Relaxed structures from a DFT study of these cases:
- tricarbonyl(1,3-cyclohexadiene)ruthenium adsorbed on a full inhibitor layer of trimethoxy(propyl)silane (bound by Si(nPr)(OMe)3 + H* → SiC5H13O2* + CH4O; 2.8 per nm²) on amorphous SiO2 with 4.1 OH per nm²
- the reaction [C5H13O2Si]* + Ru(chd)(CO)3 → [C5H13O2Si]Ru(chd)(CO)2* + CO (Ru(chd)(CO)3 = tricarbonyl(1,3-cyclohexadiene)ruthenium) at a full inhibitor layer of trimethoxy(propyl)silane (bound by Si(nPr)(OMe)3 + H* → SiC5H13O2* + CH4O; 2.8 per nm²) on amorphous SiO2 with 4.1 OH per nm²
- the reaction Ru(chd)(CO)3 → Ru(chd)(CO)2* + CO (Ru(chd)(CO)3 = tricarbonyl(1,3-cyclohexadiene)ruthenium) at a full inhibitor layer of trimethoxy(propyl)silane (bound by Si(nPr)(OMe)3 + H* → SiC5H13O2* + CH4O; 2.8 per nm²) on amorphous SiO2 with 4.1 OH per nm²
- the reaction O-H* + Ru(chd)(CO)3 → O-Ru(CO)3(chd·H)* (Ru(chd)(CO)3 = tricarbonyl(1,3-cyclohexadiene)ruthenium) at a full inhibitor layer of trimethoxy(propyl)silane (bound by Si(nPr)(OMe)3 + H* → SiC5H13O2* + CH4O; 2.8 per nm²) on amorphous SiO2 with 4.1 OH per nm²
- tricarbonyl(1,3-cyclohexadiene)ruthenium adsorbed on a full inhibitor layer of trimethoxy(propyl)silane (bound by Si(nPr)(OMe)3 + H* → SiC5H13O2* + CH4O; 2.8 per nm²), less one molecule per cell, on amorphous SiO2 with 4.1 OH per nm²
- the reaction Ru(chd)(CO)3 → Ru(chd)(CO)2* + CO (Ru(chd)(CO)3 = tricarbonyl(1,3-cyclohexadiene)ruthenium) at a full inhibitor layer of trimethoxy(propyl)silane (bound by Si(nPr)(OMe)3 + H* → SiC5H13O2* + CH4O; 2.8 per nm²), less one molecule per cell, on amorphous SiO2 with 4.1 OH per nm²
- the reaction O-H* + Ru(chd)(CO)3 → O-Ru(CO)3(chd·H)* (Ru(chd)(CO)3 = tricarbonyl(1,3-cyclohexadiene)ruthenium) at a full inhibitor layer of trimethoxy(propyl)silane (bound by Si(nPr)(OMe)3 + H* → SiC5H13O2* + CH4O; 2.8 per nm²), less one molecule per cell, on amorphous SiO2 with 4.1 OH per nm²
- the reaction [C5H13O2Si]* + Ru(chd)(CO)3 → [C5H13O2Si]Ru(chd)(CO)2* + CO (Ru(chd)(CO)3 = tricarbonyl(1,3-cyclohexadiene)ruthenium) at a full inhibitor layer of trimethoxy(propyl)silane (bound by Si(nPr)(OMe)3 + H* → SiC5H13O2* + CH4O; 2.8 per nm²), less one molecule per cell, on amorphous SiO2 with 4.1 OH per nm²

They can include metastable forms and reference structures, such as a clean host or a free molecule. Learned potentials proposed many of the starting structures, and made any amorphous part.

A slab (C23H56O68RuSi32), relaxed in r2SCAN+rVV10 with the first 34 atoms held:
180
Lattice="12.0481 0 0 -0.1842 12.0409 0 0 0 32.5" pbc="T T F"
H 6.495 8.504 6
H 1.397 2.37 6.221
H 5.891 4.253 6.189
H 11.44 11.547 6.236
O 0.269 11.591 6.618
O 0.771 2.226 6.933
O 8.161 3.645 7.092
H 10.633 4.226 7.212
Si 6.606 3.958 7.436
Si 6.571 8.685 7.449
Si 0.771 0.764 7.654
O 7.192 10.182 7.744
H 2.94 4.14 7.884
Si 9.444 3.98 8.027
O 5.941 2.668 8.148
O 7.549 7.546 8.092
O 5.076 8.57 8.086
O 2.237 0.405 8.21
O 6.488 5.182 8.481
O 9.145 0.083 8.704
O 11.695 0.874 8.784
O 9.067 5.368 8.81
O 3.884 10.753 8.875
O 9.703 2.679 8.951
Si 7.654 6.183 8.968
Si 7.948 10.878 9.001
Si 3.326 0.06 9.347
Si 10.2 1.178 9.301
Si 4.285 9.267 9.312
O 8.806 9.659 9.647
O 2.968 8.441 9.835
O 6.863 11.426 10.101
O 5.329 9.28 10.562
O 2.308 11.819 10.685
Si 3.011 4.309 9.333
O 3.006 5.901 9.497
O 4.474 1.163 9.665
Si 5.362 2.517 9.662
O 4.377 3.744 9.99
O 1.79 3.616 10.147
O 7.31 6.466 10.519
Si 2.838 7.035 10.607
O 6.558 2.642 10.769
O 10.348 1.083 10.9
Si 9.203 9.477 11.215
O 1.408 6.796 11.345
O 10.681 10.031 11.465
O 11.753 3.26 11.587
O 4.122 7.058 11.615
Si 1.325 3.334 11.674
O 9.02 7.963 11.726
Si 7.118 11.48 11.714
O 9.079 3.161 11.834
Si 10.495 2.315 11.935
Si 4.979 8.417 11.927
O 7.962 0.866 12.023
Si 7.609 2.432 11.981
Si 7.67 7.091 11.963
Si 1.993 0.319 12.116
O 8.18 10.353 12.098
O 2.006 1.948 12.196
O 0.293 11.889 12.307
O 6.414 7.977 12.521
O 1.747 4.579 12.654
Si 1.201 6.115 12.819
Si 11.435 10.639 12.758
O 5.904 11.321 12.775
O 4.014 9.302 12.874
O 7.96 5.947 13.043
O 0.345 9.419 13.217
O 2.718 11.65 13.25
O 10.744 1.793 13.428
O 7.069 2.794 13.464
O 11.775 6.048 13.494
H 9.399 3.897 13.575
O 1.951 7.209 13.778
Si 3.348 10.324 13.939
O 10.386 11.242 13.853
Si 1.142 8.54 14.32
Si 5.935 11.333 14.422
Si 10.268 0.677 14.507
O 9.337 4.232 14.479
Si 8.606 5.682 14.509
O 8.718 1.034 14.796
Si 7.369 1.931 14.833
H 0.58 2.692 14.816
O 9.702 6.831 14.836
H 2.121 1.796 14.936
O 2.294 9.521 14.869
O 4.494 10.822 14.943
O 6.217 0.806 14.95
Si 11.288 6.581 14.986
H 4.611 7.407 15.01
O 7.041 10.339 15.033
O 0.009 7.99 15.324
C 1.472 2.529 15.427
H 2.013 3.471 15.504
O 7.486 5.565 15.669
O 11.037 0.812 15.891
H 10.029 10.032 15.897
H 4.32 3.895 16.029
H 7.304 3.878 15.989
H 7.088 6.41 15.985
C 4.907 7.644 16.035
O 7.226 2.905 16.118
O 6.307 7.927 16.077
H 4.386 1.412 16.207
O 11.702 5.559 16.161
H 4.314 8.489 16.388
Si 7.005 9.389 16.387
O 1.118 2.108 16.737
H 4.71 6.781 16.673
O 0.796 11.441 16.655
H 2.866 11.535 16.736
H 10.075 3.157 16.822
O 8.502 8.938 16.762
C 9.636 9.782 16.883
Si 0.187 0.794 17
C 4.207 3.456 17.018
C 4.25 2.03 17.086
H 2.133 6.951 17.243
C 2.027 11.132 17.303
H 10.401 9.234 17.431
H 2.127 10.05 17.356
H 9.396 10.705 17.424
H 5.07 10.4 17.488
H 2.271 4.161 17.595
H 9.028 4.337 17.642
C 9.829 3.608 17.786
Si 11.43 5.676 17.789
O 10.186 6.734 17.846
H 1.049 8.191 17.825
C 6.129 10.283 17.752
H 6.521 11.309 17.812
C 3.299 4.199 17.972
H 3.591 5.251 18.001
Ru 6.013 2.83 18.128
C 1.678 7.357 18.154
H 2.069 11.54 18.316
C 4.345 1.473 18.376
O 10.986 4.222 18.361
H 4.477 0.411 18.535
H 9.481 2.84 18.471
H 3.4 8.614 18.616
H 10.5 0.673 18.684
C 11.567 0.926 18.725
C 6.407 4.588 18.657
C 0.801 6.285 18.807
H 8.513 7.398 18.806
H 0.078 10.239 18.89
H 11.605 1.996 18.952
H 5.918 8.555 19.044
H 1.41 5.446 19.148
O 6.425 5.669 19.07
C 9.511 7.049 19.058
C 2.764 7.866 19.094
C 6.257 9.594 19.118
C 7.237 1.877 19.19
C 4.386 2.465 19.432
C 3.367 3.587 19.382
H 3.41 7.051 19.429
H 7.314 9.544 19.397
H 10.042 7.841 19.598
H 2.385 3.196 19.678
H 9.425 6.172 19.708
H 0.345 6.702 19.716
C 11.755 10.681 19.817
C 0.159 0.139 19.879
H 1.236 0.332 19.924
O 7.93 1.264 19.885
H 10.68 10.488 19.862
H 2.324 8.326 19.983
H 4.412 10.363 19.963
H 3.636 4.348 20.119
C 5.476 10.315 20.21
H 5.839 11.337 20.336
H 4.608 2.097 20.43
H 0.175 10.158 20.654
H 11.803 0.526 20.82
H 5.57 9.804 21.17

A slab (C24H56O69RuSi32), relaxed in r2SCAN+rVV10 with the first 34 atoms held:
182
Lattice="12.0481 0 0 -0.1842 12.0409 0 0 0 32.5" pbc="T T F"
H 6.495 8.504 6
H 1.397 2.37 6.221
H 5.891 4.253 6.189
H 11.44 11.547 6.236
O 0.269 11.591 6.618
O 0.771 2.226 6.933
O 8.161 3.645 7.092
H 10.633 4.226 7.212
Si 6.606 3.958 7.436
Si 6.571 8.685 7.449
Si 0.771 0.764 7.654
O 7.192 10.182 7.744
H 2.94 4.14 7.884
Si 9.444 3.98 8.027
O 5.941 2.668 8.148
O 7.549 7.546 8.092
O 5.076 8.57 8.086
O 2.237 0.405 8.21
O 6.488 5.182 8.481
O 9.145 0.083 8.704
O 11.695 0.874 8.784
O 9.067 5.368 8.81
O 3.884 10.753 8.875
O 9.703 2.679 8.951
Si 7.654 6.183 8.968
Si 7.948 10.878 9.001
Si 3.326 0.06 9.347
Si 10.2 1.178 9.301
Si 4.285 9.267 9.312
O 8.806 9.659 9.647
O 2.968 8.441 9.835
O 6.863 11.426 10.101
O 5.329 9.28 10.562
O 2.308 11.819 10.685
Si 3.044 4.3 9.335
O 3.081 5.892 9.503
O 4.484 1.153 9.664
Si 5.389 2.497 9.684
O 4.4 3.724 10.004
O 1.807 3.617 10.137
O 7.277 6.464 10.506
Si 2.854 7.033 10.593
O 6.552 2.59 10.847
O 10.34 1.057 10.895
Si 9.173 9.44 11.21
O 1.392 6.788 11.256
O 10.677 9.941 11.412
O 11.735 3.24 11.547
Si 1.301 3.328 11.649
O 4.092 7.092 11.652
O 9.001 7.925 11.726
Si 7.112 11.477 11.721
O 9.092 3.128 11.847
Si 10.504 2.278 11.938
Si 4.971 8.442 11.947
Si 7.644 7.067 11.953
Si 1.937 0.309 12.094
O 8.015 0.828 12.068
Si 7.631 2.389 12.059
O 8.136 10.305 12.091
O 1.959 1.939 12.193
O 0.226 11.885 12.207
O 6.409 7.976 12.513
O 1.687 4.589 12.622
Si 1.138 6.129 12.722
Si 11.424 10.603 12.672
O 5.876 11.413 12.771
O 4.06 9.346 12.93
O 7.907 5.89 13.003
O 0.405 9.459 13.162
O 11.673 6.101 13.305
O 2.593 11.612 13.251
O 10.794 1.743 13.425
H 9.422 3.863 13.485
O 7.211 2.745 13.582
O 1.887 7.193 13.711
O 10.308 11.165 13.718
H 3.497 2.715 13.948
Si 3.313 10.349 13.969
Si 1.121 8.535 14.284
H 4.997 3.55 14.361
O 9.456 4.234 14.377
Si 5.881 11.417 14.423
Si 10.362 0.575 14.465
Si 8.561 5.593 14.458
H 5.603 7.188 14.59
C 4.064 3.158 14.77
H 3.126 5.088 14.759
Si 11.216 6.566 14.823
O 9.624 6.771 14.82
O 2.288 9.48 14.89
O 4.393 11.037 14.934
O 8.903 1.035 14.993
Si 7.534 1.957 15.019
O 6.867 10.281 14.991
O 6.369 0.817 15.051
H 1.291 3.395 15.176
H 3.942 7.31 15.227
O -0.096 7.977 15.182
H 9.564 9.324 15.391
H 4.318 2.352 15.462
C 3.267 4.255 15.452
C 4.998 7.267 15.492
O 7.429 5.444 15.59
O 11.399 0.457 15.687
H 7.283 4.478 15.803
H 2.488 0.757 15.948
C 1.909 3.794 15.99
O 11.672 5.519 15.96
H 5.189 6.379 16.092
O 5.317 8.427 16.249
O 7.417 2.945 16.269
H 3.853 4.671 16.275
Si 6.655 9.328 16.322
O 7.994 8.417 16.412
C 9.229 9.128 16.409
H 2.034 2.957 16.685
H 2.317 11.198 16.719
O 11.076 2.806 16.76
Si 0.962 5.16 16.816
O -0.07 10.295 16.815
C 2.427 0.23 16.904
O 1.843 6.541 16.859
H 9.977 8.527 16.92
H 9.136 10.088 16.934
Si 11.687 11.876 17.112
C 10.035 2.897 17.206
H 6.023 1.359 17.268
H 5.681 4.227 17.271
H 3.263 0.538 17.53
H 0.466 8.443 17.473
O 1.212 0.554 17.589
H 3.011 8.021 17.632
H 3.977 2.555 17.716
H 7.048 11.291 17.724
C 8.856 5.319 17.77
H 3.614 6.397 17.936
O 9.19 6.4 17.877
C 2.706 7.004 17.879
C 0.341 9.445 17.877
C 6.476 10.365 17.852
H 5.423 10.663 17.921
H 9.704 0.484 18.003
Ru 8.452 3.478 18.147
C 5.787 1.537 18.315
C 5.409 4.048 18.313
O 0.454 4.785 18.332
H 1.291 9.781 18.308
C 10.593 0.028 18.456
C 4.771 2.671 18.453
H 4.692 4.827 18.585
H 6.282 7.634 18.642
H 5.343 0.608 18.686
H 11.639 9.415 18.676
H 10.091 11.061 18.75
H 1.302 2.961 18.878
H 2.206 6.998 18.853
H 7.974 9.405 19.076
C 6.909 9.653 19.141
C 7.014 1.781 19.161
C 1.258 4.004 19.208
C 6.596 4.162 19.237
H 2.282 4.391 19.273
H 11.441 1.763 19.438
H 4.308 2.605 19.444
C 6.122 8.378 19.427
H 5.048 8.582 19.469
H 7.53 0.916 19.565
C 9.524 3.771 19.612
C 11.003 0.801 19.715
H 6.727 5.102 19.763
C 7.089 2.989 19.863
H 6.805 10.338 19.992
H 0.687 11.886 20.042
H 0.812 4.046 20.202
H 10.108 1.028 20.306
H 6.421 7.939 20.382
O 10.206 3.981 20.51
C 11.993 0.039 20.586
H 7.639 3.053 20.796
H 11.392 11.119 20.9
H 0.195 0.605 21.486

A slab (C15H48O66Si32), relaxed in r2SCAN+rVV10 with the first 34 atoms held:
161
Lattice="12.0481 0 0 -0.1842 12.0409 0 0 0 30" pbc="T T F"
H 6.495 8.504 6
H 1.397 2.37 6.221
H 5.891 4.253 6.189
H 11.44 11.547 6.235
O 0.269 11.591 6.618
O 0.771 2.226 6.933
O 8.161 3.645 7.092
H 10.633 4.226 7.212
Si 6.606 3.958 7.436
Si 6.571 8.685 7.449
Si 0.771 0.764 7.654
O 7.192 10.182 7.744
H 2.94 4.14 7.884
Si 9.444 3.98 8.027
O 5.941 2.668 8.148
O 7.549 7.546 8.092
O 5.076 8.57 8.086
O 2.237 0.405 8.21
O 6.488 5.182 8.481
O 9.145 0.083 8.704
O 11.695 0.874 8.784
O 9.067 5.368 8.81
O 3.884 10.753 8.875
O 9.703 2.679 8.951
Si 7.654 6.183 8.968
Si 7.948 10.878 9.001
Si 3.326 0.06 9.346
Si 10.2 1.178 9.301
Si 4.285 9.267 9.312
O 8.806 9.659 9.647
O 2.968 8.441 9.835
O 6.863 11.426 10.101
O 5.329 9.28 10.562
O 2.308 11.819 10.685
Si 3.016 4.305 9.329
O 3.026 5.898 9.483
O 4.474 1.161 9.663
Si 5.363 2.513 9.662
O 4.377 3.739 9.992
O 1.79 3.611 10.132
O 7.317 6.454 10.527
Si 2.843 7.03 10.591
O 6.554 2.633 10.771
O 10.345 1.086 10.9
Si 9.198 9.475 11.216
O 1.399 6.788 11.298
O 10.674 10.024 11.487
O 11.738 3.273 11.558
O 4.115 7.056 11.612
Si 1.31 3.33 11.655
O 9.018 7.961 11.728
Si 7.112 11.475 11.721
O 9.062 3.161 11.836
Si 10.486 2.327 11.925
Si 4.97 8.416 11.921
O 7.96 0.86 12.024
Si 7.596 2.422 11.993
Si 7.671 7.088 11.97
Si 1.975 0.311 12.111
O 8.172 10.342 12.101
O 1.973 1.941 12.188
O 0.284 11.859 12.309
O 6.405 7.97 12.518
O 1.74 4.575 12.631
Si 1.194 6.112 12.77
Si 11.41 10.634 12.789
O 5.912 11.308 12.798
O 3.997 9.314 12.851
O 7.985 5.977 13.079
O 2.693 11.645 13.249
O 0.273 9.396 13.296
O 10.753 1.813 13.416
O 11.757 6.06 13.425
O 7.052 2.788 13.468
H 9.329 3.856 13.56
O 1.954 7.2 13.725
Si 3.329 10.324 13.933
O 10.368 11.268 13.87
Si 1.142 8.501 14.329
Si 5.911 11.348 14.449
Si 10.26 0.716 14.503
O 9.329 4.197 14.464
Si 8.618 5.65 14.538
H 4.874 8.134 14.71
O 8.711 1.055 14.799
H 0.967 2.677 14.792
Si 7.345 1.95 14.865
O 9.753 6.746 14.945
O 2.29 9.495 14.864
O 4.463 10.829 14.939
O 6.194 0.817 14.966
Si 11.346 6.475 14.972
H 2.38 1.627 15.106
O 6.992 10.352 15.116
O 0.086 7.863 15.369
H 9.544 9.333 15.415
C 1.763 2.439 15.503
H 4.994 6.56 15.501
H 2.39 3.324 15.629
O 7.496 5.573 15.697
C 5.077 7.636 15.653
O 11.079 0.881 15.861
O 11.807 5.342 16.018
H 7.149 6.444 16.01
H 7.256 3.846 16.082
O 6.407 7.919 16.099
O 7.195 2.877 16.156
H 4.34 7.953 16.395
H 2.753 5.71 16.522
C 9.631 9.447 16.495
Si 6.907 9.453 16.498
H 10.04 10.436 16.713
O 0.776 11.459 16.74
O 1.216 2.099 16.771
H 10.301 8.685 16.881
Si 0.192 0.85 16.998
H 9.485 3.599 17.046
O 8.371 9.297 17.142
H 2.332 10.207 17.167
H 4.737 10.183 17.337
H 9.143 0.274 17.574
C 2.792 5.794 17.614
C 1.881 11.113 17.568
H 2.639 11.905 17.575
Si 11.964 5.38 17.666
H 4.978 5.864 17.725
H 4.289 4.245 17.85
H 2.687 6.863 17.835
C 5.747 10.147 17.757
H 9.146 5.127 17.9
H 0.524 8.551 17.916
C 9.614 4.142 17.983
H 6.018 11.191 17.957
H 1.774 3.938 18.06
C 4.139 5.292 18.124
O 11.409 6.853 18.116
C 1.632 5.01 18.235
O 10.998 4.247 18.306
H 1.558 10.924 18.598
C 9.179 0.217 18.665
C 11.614 0.985 18.729
C 0.074 7.928 18.694
H 9.118 3.59 18.782
H 5.52 8.29 18.845
H 10.716 10.974 18.849
H 11.224 1.996 18.876
H 8.817 1.174 19.048
H 8.3 11.478 18.98
C 5.74 9.342 19.063
H 4.183 5.356 19.214
C 10.403 11.973 19.175
H 1.646 5.132 19.326
H 11.42 8.538 19.265
H 0.46 0.931 19.363
H 0.859 7.577 19.372
H 6.74 9.352 19.505
H 3.711 9.819 19.653
C 4.722 9.872 20.065
H 4.924 10.918 20.308
H 10.379 11.936 20.268
H 4.736 9.301 20.994

A slab (C15H48O66Si32), relaxed in r2SCAN+rVV10 with the first 34 atoms held:
161
Lattice="12.0481 0 0 -0.1842 12.0409 0 0 0 30" pbc="T T F"
H 6.495 8.504 6
H 1.397 2.37 6.221
H 5.891 4.253 6.189
H 11.44 11.547 6.235
O 0.269 11.591 6.618
O 0.771 2.226 6.933
O 8.161 3.645 7.092
H 10.633 4.226 7.212
Si 6.606 3.958 7.436
Si 6.571 8.685 7.449
Si 0.771 0.764 7.654
O 7.192 10.182 7.744
H 2.94 4.14 7.884
Si 9.444 3.98 8.027
O 5.941 2.668 8.148
O 7.549 7.546 8.092
O 5.076 8.57 8.086
O 2.237 0.405 8.21
O 6.488 5.182 8.481
O 9.145 0.083 8.704
O 11.695 0.874 8.784
O 9.067 5.368 8.81
O 3.884 10.753 8.875
O 9.703 2.679 8.951
Si 7.654 6.183 8.968
Si 7.948 10.878 9.001
Si 3.326 0.06 9.346
Si 10.2 1.178 9.301
Si 4.285 9.267 9.312
O 8.806 9.659 9.647
O 2.968 8.441 9.835
O 6.863 11.426 10.101
O 5.329 9.28 10.562
O 2.308 11.819 10.685
Si 3.021 4.308 9.329
O 3.032 5.901 9.478
O 4.473 1.161 9.662
Si 5.365 2.512 9.663
O 4.382 3.74 9.992
O 1.795 3.621 10.138
O 7.318 6.459 10.524
Si 2.846 7.028 10.59
O 6.554 2.621 10.774
O 10.343 1.089 10.901
Si 9.2 9.48 11.216
O 1.403 6.783 11.298
O 11.74 3.273 11.548
O 10.668 10.053 11.489
O 4.121 7.051 11.608
Si 1.31 3.334 11.658
O 9.028 7.964 11.722
Si 7.111 11.472 11.719
O 9.057 3.162 11.837
Si 10.484 2.335 11.923
Si 4.977 8.411 11.922
O 7.963 0.852 12.04
Si 7.596 2.415 11.997
Si 7.679 7.092 11.966
Si 1.986 0.311 12.115
O 8.165 10.336 12.101
O 1.981 1.943 12.184
O 0.295 11.867 12.333
O 6.412 7.968 12.518
O 1.727 4.577 12.643
Si 1.183 6.117 12.773
Si 11.402 10.65 12.799
O 5.902 11.301 12.785
O 4.002 9.292 12.864
O 7.997 5.976 13.065
O 2.717 11.637 13.239
O 0.247 9.399 13.303
O 10.752 1.834 13.418
O 11.742 6.068 13.42
O 7.05 2.776 13.472
H 9.323 3.859 13.598
O 1.937 7.212 13.725
Si 3.337 10.313 13.935
O 10.363 11.293 13.879
Si 1.122 8.511 14.335
Si 5.927 11.318 14.435
Si 10.281 0.743 14.52
O 9.291 4.205 14.5
Si 8.589 5.666 14.544
H 1.296 1.844 14.682
H 4.536 7.801 14.8
O 8.741 1.095 14.854
Si 7.345 1.948 14.872
O 2.272 9.512 14.86
O 4.48 10.803 14.941
O 6.226 0.782 14.964
Si 11.325 6.483 14.967
O 9.733 6.754 14.952
O 7.02 10.31 15.068
H 2.963 1.44 15.173
O 0.069 7.86 15.37
C 2.046 1.952 15.47
H 2.256 3.018 15.588
H 9.875 9.486 15.567
O 7.432 5.602 15.668
O 11.155 0.926 15.846
C 4.798 7.673 15.85
H 7.003 6.46 15.911
O 11.778 5.331 15.999
O 6.193 7.903 16.045
H 7.183 3.85 16.061
H 4.585 6.645 16.134
O 7.138 2.882 16.154
H 2.698 5.292 16.415
Si 6.907 9.345 16.406
H 4.193 8.348 16.458
C 9.607 9.54 16.621
O 1.576 1.434 16.705
O 0.298 10.98 16.734
H 9.482 3.577 16.902
O 8.377 8.866 16.862
H 9.547 10.591 16.919
Si 0.236 0.545 16.959
H 10.382 9.044 17.203
H 7.356 0.006 17.38
H 0.866 9.148 17.446
H 5.02 10.576 17.366
H 4.069 3.494 17.505
H 4.975 5.004 17.469
C 2.796 5.249 17.506
H 2.133 10.398 17.527
Si 11.96 5.225 17.628
C 1.063 10.202 17.648
C 5.997 10.254 17.739
H 1.573 3.497 17.837
H 2.84 6.29 17.844
C 9.536 4.038 17.887
C 4.084 4.521 17.878
H 9.016 5.001 17.864
C 1.566 4.561 18.103
O 11.667 6.758 18.132
C 6.789 11.476 18.233
O 10.896 4.188 18.286
H 9.623 0.647 18.361
H 5.29 0.756 18.544
H 9.04 3.387 18.608
H 5.801 9.574 18.576
C 11.731 0.95 18.673
H 11.675 2.042 18.735
H 0.779 10.415 18.684
H 7.668 11.13 18.783
H 4.201 4.474 18.963
C 6.143 0.368 19.105
C 10.386 0.351 19.089
H 10.246 11.298 19.051
H 1.627 4.58 19.2
H 0.468 0.653 19.379
H 6.732 1.221 19.446
C 11.44 7.103 19.489
H 10.865 8.03 19.514
H 10.874 6.328 20.013
H 0.339 7.265 20.012
H 5.574 11.886 19.984
C 9.955 0.795 20.481
H 9.881 1.885 20.532
H 8.984 0.377 20.757
H 10.683 0.481 21.232

A slab (C24H56O69RuSi32), relaxed in r2SCAN+rVV10 with the first 34 atoms held:
182
Lattice="12.0481 0 0 -0.1842 12.0409 0 0 0 32.5" pbc="T T F"
H 6.495 8.504 6
H 1.397 2.37 6.221
H 5.891 4.253 6.189
H 11.44 11.547 6.236
O 0.269 11.591 6.618
O 0.771 2.226 6.933
O 8.161 3.645 7.092
H 10.633 4.226 7.212
Si 6.606 3.958 7.436
Si 6.571 8.685 7.449
Si 0.771 0.764 7.654
O 7.192 10.182 7.744
H 2.94 4.14 7.884
Si 9.444 3.98 8.027
O 5.941 2.668 8.148
O 7.549 7.546 8.092
O 5.076 8.57 8.086
O 2.237 0.405 8.21
O 6.488 5.182 8.481
O 9.145 0.083 8.704
O 11.695 0.874 8.784
O 9.067 5.368 8.81
O 3.884 10.753 8.875
O 9.703 2.679 8.951
Si 7.654 6.183 8.968
Si 7.948 10.878 9.001
Si 3.326 0.06 9.347
Si 10.2 1.178 9.301
Si 4.285 9.267 9.312
O 8.806 9.659 9.647
O 2.968 8.441 9.835
O 6.863 11.426 10.101
O 5.329 9.28 10.562
O 2.308 11.819 10.685
Si 3.014 4.305 9.331
O 3.015 5.898 9.491
O 4.474 1.162 9.663
Si 5.363 2.515 9.663
O 4.378 3.741 9.991
O 1.79 3.607 10.134
O 7.313 6.462 10.523
Si 2.839 7.032 10.598
O 6.555 2.633 10.773
O 10.349 1.087 10.9
Si 9.205 9.476 11.213
O 1.399 6.788 11.317
O 10.683 10.026 11.473
O 11.743 3.272 11.57
O 4.117 7.057 11.613
Si 1.316 3.329 11.659
O 9.022 7.963 11.724
Si 7.116 11.472 11.72
O 9.066 3.157 11.84
Si 10.491 2.323 11.931
Si 4.97 8.419 11.923
O 7.964 0.857 12.021
Si 7.598 2.418 11.993
Si 7.67 7.097 11.964
Si 1.986 0.312 12.115
O 8.181 10.345 12.1
O 1.982 1.941 12.192
O 0.296 11.859 12.312
O 6.406 7.978 12.519
O 1.753 4.573 12.633
Si 1.203 6.106 12.791
Si 11.424 10.628 12.776
O 5.919 11.302 12.801
O 3.996 9.314 12.853
O 7.981 5.979 13.064
O 0.29 9.386 13.27
O 2.712 11.654 13.252
O 10.758 1.803 13.421
O 7.057 2.774 13.472
H 9.322 3.88 13.533
O 11.778 6.033 13.47
O 1.966 7.198 13.739
Si 3.337 10.327 13.937
O 10.381 11.254 13.86
Si 1.149 8.506 14.324
O 9.343 4.219 14.439
Si 10.271 0.696 14.501
Si 8.616 5.664 14.523
Si 5.925 11.328 14.452
H 4.676 7.951 14.731
O 8.721 1.034 14.797
H 0.869 2.788 14.778
Si 7.358 1.93 14.863
O 9.742 6.77 14.93
O 2.287 9.507 14.863
O 4.477 10.81 14.946
O 6.21 0.796 14.975
Si 11.335 6.498 14.996
H 2.321 1.796 15.094
O 7.006 10.323 15.105
O 0.081 7.885 15.359
H 9.648 9.367 15.375
C 1.67 2.581 15.493
H 2.259 3.49 15.626
O 7.484 5.576 15.674
H 4.81 6.501 15.729
C 4.936 7.583 15.721
O 11.081 0.849 15.866
H 7.08 6.443 15.937
H 7.236 3.837 16.044
O 6.302 7.869 16.024
O 7.232 2.869 16.15
O 11.746 5.395 16.102
Si 6.897 9.361 16.443
H 4.266 8.028 16.46
C 9.603 9.53 16.451
H 10.249 3.346 16.697
H 2.659 5.781 16.721
H 9.709 10.597 16.655
O 0.874 11.548 16.704
O 1.131 2.213 16.756
H 10.415 8.986 16.925
Si 0.212 0.884 16.989
O 8.379 9.039 16.99
H 9.014 4.522 17.197
H 2.376 10.254 17.198
H 2.825 11.967 17.319
H 4.799 10.178 17.391
C 2.023 11.242 17.492
C 9.761 3.816 17.55
H 9.137 0.38 17.717
Si 11.861 5.535 17.745
C 2.66 5.864 17.815
C 5.825 10.085 17.761
H 4.84 5.94 17.991
H 2.545 6.932 18.034
O 11.441 7.074 18.034
H 6.156 11.111 17.966
H 4.151 4.317 18.114
H 9.278 3.065 18.17
H 1.607 4.006 18.188
O 10.726 4.504 18.369
C 1.477 5.075 18.391
C 3.991 5.367 18.372
H 0.289 8.89 18.352
H 1.782 11.227 18.56
C 11.661 0.982 18.731
C 9.235 0.179 18.788
H 7.648 5.408 18.807
H 5.569 8.218 18.832
H 10.802 10.958 18.792
H 11.241 1.976 18.913
C -0.062 8.027 18.925
H 8.403 11.376 19.035
C 5.847 9.255 19.053
H 9.089 7.387 19.173
C 10.494 11.932 19.188
H 8.86 1.057 19.32
H 0.518 0.951 19.351
H 6.871 9.21 19.435
H 1.461 5.171 19.483
H 4.004 5.445 19.462
H 0.77 7.62 19.506
H 11.209 8.35 19.622
C 7.988 5.669 19.806
H 3.88 9.824 19.765
C 8.816 6.802 20.046
C 4.914 9.812 20.12
H 10.537 11.847 20.277
H 5.186 10.839 20.377
Ru 9.947 4.902 20.537
H 7.23 3.862 20.78
C 7.799 4.778 20.882
H 4.947 9.216 21.033
O 1.004 10.125 21.088
C 10.407 3.208 21.188
C 11.416 5.789 21.28
C 8.671 7.566 21.349
H 7.83 8.268 21.268
H 9.561 8.178 21.513
O 10.637 2.195 21.693
O 0.154 6.389 21.882
C 0.239 9.986 21.904
C 8.527 5.168 22.079
C 8.45 6.611 22.533
H 8.531 4.444 22.889
H 7.477 6.793 23.005
H 9.204 6.779 23.305
